Relaxed structures: P4/nmm ThOSe(001) on Fd-3m Si(100)

1 cell of ThOSe(001) on 1 of Si(100), with [010] along [011]; the film is strained by −4.7% and −4.7% in the plane and +6.0% along its normal. The learned potential PET-MAD placed the film on the substrate, for up to three pairs of terminations. DFT then relaxed up to 6 Å on each side of the interface, with the rest of the substrate held and the rest of the film rigid, and the same atoms of each slab alone.

The interface (2 H, 8 O, 8 Se, 17 Si and 8 Th atoms), relaxed in r2SCAN+rVV10:
43
Lattice="3.8403 0 0 0 3.8403 0 0 0 67.2" pbc="T T F"
H 1.923 1.659 7.136
H 1.915 3.691 8.286
Si 1.92 2.223 8.509
Si 3.839 1.895 9.801
Si 0 3.818 11.157
Si 1.92 0.002 12.513
Si 1.92 1.92 13.868
Si 0 1.92 15.226
Si 0 0 16.583
Si 1.92 0 17.941
Si 1.92 1.92 19.299
Si 0 1.92 20.657
Si 0 0 22.014
Si 1.92 0 23.372
Si 1.92 1.92 24.73
Si 0.007 1.888 26.096
Si 0.029 3.802 27.464
Si 1.949 3.746 28.848
Si 2.411 1.817 30.181
Se 1.05 3.032 32.002
Th 2.975 1.148 33.356
O 1.069 1.123 34.752
O 2.995 3.047 34.754
Th 1.073 3.044 36.153
Se 2.996 1.12 37.477
Se 1.076 3.041 39.528
Th 2.995 1.121 40.837
O 1.075 1.121 42.239
O 2.995 3.042 42.236
Th 1.075 3.041 43.637
Se 2.996 1.12 44.944
Se 1.076 3.041 46.996
Th 2.995 1.121 48.305
O 1.075 1.121 49.706
O 2.995 3.042 49.704
Th 1.075 3.041 51.104
Se 2.996 1.12 52.411
Se 1.076 3.041 54.463
Th 2.994 1.121 55.753
O 1.08 1.122 57.16
O 2.999 3.043 57.159
Th 1.075 3.04 58.528
Se 2.996 1.122 59.9

The strained slab of P4/nmm ThOSe(001) alone (8 O, 8 Se and 8 Th atoms), relaxed in r2SCAN+rVV10:
24
Lattice="3.8403 0 0 0 3.8403 0 0 0 40.96" pbc="T T F"
Se 1.542 2.107 6.471
Th 3.462 0.187 7.869
O 1.542 0.187 9.265
O 3.462 2.107 9.265
Th 1.542 2.107 10.663
Se 3.462 0.187 11.989
Se 1.542 2.107 14.041
Th 3.461 0.188 15.35
O 3.461 2.108 16.749
O 1.541 0.188 16.752
Th 1.541 2.108 18.149
Se 3.462 0.187 19.456
Se 1.542 2.107 21.508
Th 3.461 0.188 22.817
O 1.541 0.188 24.219
O 3.461 2.108 24.216
Th 1.541 2.108 25.617
Se 3.462 0.187 26.924
Se 1.542 2.107 28.976
Th 3.461 0.188 30.265
O 1.546 0.188 31.673
O 3.465 2.109 31.671
Th 1.541 2.107 33.041
Se 3.462 0.188 34.412
